Relaxed point defects in NaGaO2 (Pbca)

Each is one defect in a periodic cell, named by the atoms that it adds and removes. Nearby atoms may have rearranged, and its site needn't be the most stable one. Unless it was free, the lattice is the bulk crystal's, which may come from another functional.

One interstitial Ni atom (Ga32Na32NiO64), relaxed in r2SCAN with the lattice free:
129
Lattice="-10.6351 -0.0073 -0.0039 5.31 -10.5826 -0.0249 -10.6229 10.6161 14.822" pbc="T T T"
O -3.479 -8.126 0.646
O -4.5 -2.905 0.637
O 0.83 -2.895 0.638
O 1.846 -8.119 0.662
Ga -1.647 -8.204 0.902
Ga 3.686 -8.223 0.892
Na 1.476 -5.161 0.923
Na -3.827 -5.147 0.95
Ga -6.329 -2.953 0.922
Ga -1 -2.962 0.912
Na -9.455 0.194 0.923
Na -4.144 0.197 0.882
O -6.888 -4.7 1.235
O -1.547 -4.713 1.214
O -6.436 0.607 1.174
O -1.123 0.586 1.164
O -6.474 -7.398 2.466
O -1.222 -7.377 2.498
O -6.742 -2.081 2.496
O -1.413 -2.09 2.481
Ga -6.894 -0.26 2.729
Ga -1.638 -0.276 2.706
Na -4.298 -8.162 2.801
Na 0.924 -8.248 2.811
Ga -6.368 -5.589 2.758
Ga -1.051 -5.561 2.774
Na -8.913 -2.914 2.802
Na -3.601 -2.848 2.786
O -3.403 0.149 3.017
O -4.636 -5.018 3.115
O 0.7 -5.046 3.092
O -8.66 0.22 3.092
O -11.401 0.22 4.241
O -7.27 -5.126 4.298
O -1.946 -5.045 4.3
O -5.982 0.242 4.251
Na -6.088 -3.153 4.497
Ga -9.036 -5.574 4.608
Ga -3.698 -5.534 4.624
Na -0.925 -2.927 4.583
Ga -9.668 -0.233 4.566
Ga -4.23 -0.244 4.624
Na -6.99 2.314 4.644
Na -12.352 2.364 4.591
O -4.109 -2.06 4.919
O -9.351 -2.028 4.923
O -9.131 3.233 4.911
O -3.865 3.212 4.903
Na -7.255 -0.702 5.846
O -3.554 0.644 6.081
O -9.533 -4.708 6.167
O -4.238 -4.663 6.159
O -9.222 0.6 6.155
Na -6.502 -5.204 6.454
Na -1.177 -5.212 6.472
Ga -9.004 -2.973 6.483
Ga -3.647 -2.925 6.477
Na -11.978 0.22 6.472
Ga -4.221 2.331 6.495
Ga -9.6 2.399 6.486
O -7.148 -2.854 6.712
O -1.815 -2.891 6.74
O -11.435 2.522 6.734
O -6.068 2.548 6.736
Ni -6.309 0.915 7.594
O -9.799 -2.403 8.037
O -4.466 -2.417 8.055
O -14.059 2.881 8.059
O -8.829 2.98 8.051
Ga -6.294 -2.351 8.285
Ga -11.639 -2.342 8.297
Na -9.131 -0.101 8.314
Na -3.766 -0.111 8.289
Ga -12.233 2.969 8.337
Ga -7.009 2.936 8.448
Na -14.776 5.093 8.351
Na -9.478 5.202 8.369
O -12.14 -0.575 8.597
O -6.83 -0.564 8.605
O -11.742 4.737 8.643
O -6.407 4.685 8.672
O -6.798 -3.177 9.842
O -12.1 -3.191 9.859
O -11.789 2.095 9.897
Na -8.926 -2.318 10.204
Na -3.584 -2.272 10.225
Ga -11.657 0.276 10.163
Ga -6.355 0.378 10.212
O -6.694 2.202 10.158
Na -15.009 2.869 10.227
Na -9.589 2.866 10.231
Ga -12.255 5.591 10.184
Ga -6.923 5.588 10.189
O -9.89 -0.169 10.477
O -4.587 -0.093 10.491
O -14.003 5.075 10.513
O -8.675 5.081 10.52
O -7.27 -0.284 11.676
O -12.572 -0.246 11.676
O -11.351 5.175 11.737
O -16.675 5.206 11.758
Ga -14.306 0.304 12.036
Ga -9.001 0.274 12.032
Na -12.274 2.963 11.987
Ga -14.891 5.595 12.04
Ga -9.573 5.6 12.039
Na -16.912 8.146 12.006
Na -11.631 8.147 11.996
Na -7.151 3.144 12.115
O -14.409 2.116 12.345
O -14.692 7.408 12.31
O -9.409 7.416 12.319
O -9.207 2.076 12.363
O -14.801 -0.561 13.588
O -9.516 -0.585 13.581
O -9.026 4.716 13.566
O -14.41 4.753 13.605
Na -11.804 -0.167 13.84
Na -6.464 -0.163 13.827
Ga -14.914 2.987 13.886
Ga -9.613 2.983 13.911
Na -17.391 5.227 13.914
Na -12.143 5.202 13.878
Ga -14.29 8.245 13.9
Ga -19.609 8.253 13.895
O -16.747 2.932 14.157
O -11.441 2.969 14.178
O -17.775 8.16 14.17
O -12.457 8.167 14.173
